Relaxed surfaces of La3Al8C8 (P-3m1)

Miller indices refer to the conventional cell with roughly a = 7.0 Å, c = 6.4 Å. A slab's termination, or an adsorbate's site, needn't be the most stable one. Unless it was free, the lattice is the bulk crystal's, which may come from another functional.

A (0001) slab (32 Al, 32 C and 12 La atoms), relaxed in r2SCAN:
76
Lattice="6.9508 0 0 0 12.0391 0 0 0 28.7322" pbc="T T F"
La 1.697 8.778 8.145
La 3.598 11.953 8.12
La 5.471 3.229 8.164
C 3.557 1.968 9.578
C 1.793 10.999 9.624
C 0.051 8.059 9.724
C 6.875 2.121 9.845
C 5.226 4.927 9.815
C 3.375 8.012 9.813
C 5.114 11.09 9.84
Al 5.187 7.011 9.938
C 1.738 4.997 9.995
Al 1.64 1.099 10.082
Al 6.837 10.104 10.126
Al 3.376 4.027 10.151
Al 5.288 0.998 10.282
Al 1.713 6.881 10.27
Al 3.532 9.947 10.339
Al 0.104 4.091 10.379
Al 6.909 8.039 11.85
Al 3.467 1.992 11.882
Al 5.118 5.07 11.93
Al 1.665 11.084 11.905
Al 0.002 1.96 11.988
Al 1.86 5.05 12.049
Al 3.468 7.881 11.964
Al 5.265 11.09 12.013
C 1.761 1.023 12.22
C 6.944 10.022 12.283
C 5.177 1.039 12.373
C 3.502 3.934 12.387
C 1.673 7.048 12.434
C 5.233 7.03 12.359
C 3.451 10.027 12.426
C 6.943 4.017 12.521
La 5.181 3.024 14.332
La 6.904 6.052 14.313
La 1.684 9.055 14.339
La 1.706 2.996 14.4
La 5.16 9.003 14.393
La 3.428 12.007 14.42
C 3.468 2.002 16.211
C 0.026 2.086 16.345
C 6.927 8.032 16.306
C 5.149 11.01 16.298
C 1.702 4.981 16.359
C 3.469 8.037 16.449
C 1.758 11.029 16.373
C 5.237 4.996 16.512
Al 5.336 0.969 16.684
Al 3.477 4.06 16.744
Al 1.79 6.969 16.719
Al 1.643 0.95 16.802
Al 5.141 6.974 16.827
Al 6.943 10.177 16.768
Al 6.942 4.027 16.851
Al 3.434 10.02 16.882
Al 3.58 1.928 18.353
Al 1.813 5.022 18.45
Al 0.056 8.111 18.394
Al 5.188 11.178 18.462
Al 6.852 1.992 18.581
Al 3.362 7.955 18.606
C 5.214 1.023 18.737
Al 5.115 4.921 18.65
Al 1.711 11.048 18.795
C 1.751 1.092 18.918
C 3.4 3.899 18.887
C 1.639 6.969 18.892
C 6.85 10.047 18.919
C 3.526 10 19.009
C 5.268 7.06 19.109
C 0.081 4.052 19.154
La 1.995 2.791 20.568
La 0.122 6.105 20.612
La 5.173 9.28 20.587

A (0001) slab (16 Al, 16 C and 6 La atoms), relaxed in r2SCAN with the first 11 atoms held:
38
Lattice="6.9508 0 0 -3.4754 6.0196 0 0 0 26.858" pbc="T T F"
Al 3.475 2.007 11.854
Al 0 1.924 11.98
Al -1.81 5.058 11.98
Al 1.81 5.058 11.98
C 1.774 1.024 12.362
C 5.177 1.024 12.362
C 3.475 3.971 12.362
C 0 4.013 12.492
La 3.475 0 14.366
La -1.738 3.01 14.366
La 1.738 3.01 14.366
La -1.693 3.035 7.969
La 1.693 3.035 7.969
La 0 5.969 7.969
C 3.475 2.007 9.715
C 0 2.048 9.776
C -1.701 4.995 9.776
C 1.701 4.995 9.776
Al 1.674 0.966 10.22
Al 5.277 0.966 10.22
Al 3.475 4.087 10.22
Al 0 4.013 10.359
C 3.475 2.007 15.907
C 0 2.05 16.102
C -1.7 4.994 16.102
C 1.7 4.994 16.102
Al 1.656 0.956 16.743
Al 5.295 0.956 16.743
Al 3.475 4.107 16.743
Al 0 4.013 16.824
C 1.74 1.004 18.751
C 5.211 1.004 18.751
Al 3.475 2.007 18.817
C 0 4.013 18.808
C 3.475 4.011 18.751
Al 0 1.995 18.866
Al -1.748 5.022 18.866
Al 1.748 5.022 18.866

A (02-21) slab (32 Al, 32 C and 12 La atoms), relaxed in r2SCAN:
76
Lattice="6.9508 0 0 -3.4754 14.4097 0 0 0 25.572" pbc="T T F"
Al 1.761 1.912 8.156
Al 5.19 1.912 8.156
Al 0 8.996 8.16
Al 3.475 9.23 8.241
La 3.475 5.939 8.425
C 3.475 0.965 8.605
C 0 1.076 8.554
C -1.79 8.328 8.607
C 1.79 8.328 8.607
La -1.702 13.166 8.641
La 1.702 13.166 8.641
C 0 11.028 8.803
C 1.817 3.762 8.929
C 5.134 3.762 8.929
C 3.475 11.099 9.02
Al 0 3.153 9.477
Al 3.475 2.94 9.651
Al -1.624 10.247 9.679
Al 1.624 10.247 9.679
Al -1.686 7.733 10.542
Al 1.686 7.733 10.542
Al 0 0.651 10.602
Al 3.475 0.47 10.699
C 3.475 6.821 11.181
C -1.788 14.15 11.27
C 1.788 14.15 11.27
C 0 6.969 11.384
La 1.739 4.739 11.451
La 5.212 4.739 11.451
La 3.475 11.932 11.454
C 3.475 2.434 11.566
C 0 2.535 11.561
C -1.763 9.635 11.582
C 1.763 9.635 11.582
Al 3.475 8.777 12.196
Al 0 8.902 12.192
Al 1.791 1.676 12.305
Al 5.16 1.676 12.305
Al -1.684 13.652 13.267
Al 1.684 13.652 13.267
Al 3.475 6.426 13.38
Al 0 6.551 13.376
C 1.712 5.693 13.99
C 5.239 5.693 13.99
C 3.475 12.793 14.011
C 0 12.894 14.006
La 0 3.396 14.118
La -1.736 10.589 14.121
La 1.736 10.589 14.121
C 3.475 8.359 14.188
C 1.687 1.178 14.301
C 5.264 1.178 14.301
C 0 8.507 14.391
Al 3.475 0.448 14.873
Al 0 0.267 14.97
Al -1.79 7.595 15.03
Al 1.79 7.595 15.03
Al 1.851 5.081 15.893
Al 5.1 5.081 15.893
Al 0 12.388 15.921
Al 3.475 12.175 16.095
C 0 4.229 16.552
C -1.658 11.566 16.643
C 1.658 11.566 16.643
C 3.475 4.3 16.769
La 1.773 2.162 16.931
La 5.178 2.162 16.931
C -1.685 7 16.965
C 1.685 7 16.965
C 3.475 14.252 17.018
C 0 14.363 16.967
La 0 9.389 17.147
Al 0 6.098 17.331
Al 3.475 6.332 17.412
Al -1.715 13.416 17.416
Al 1.715 13.416 17.416
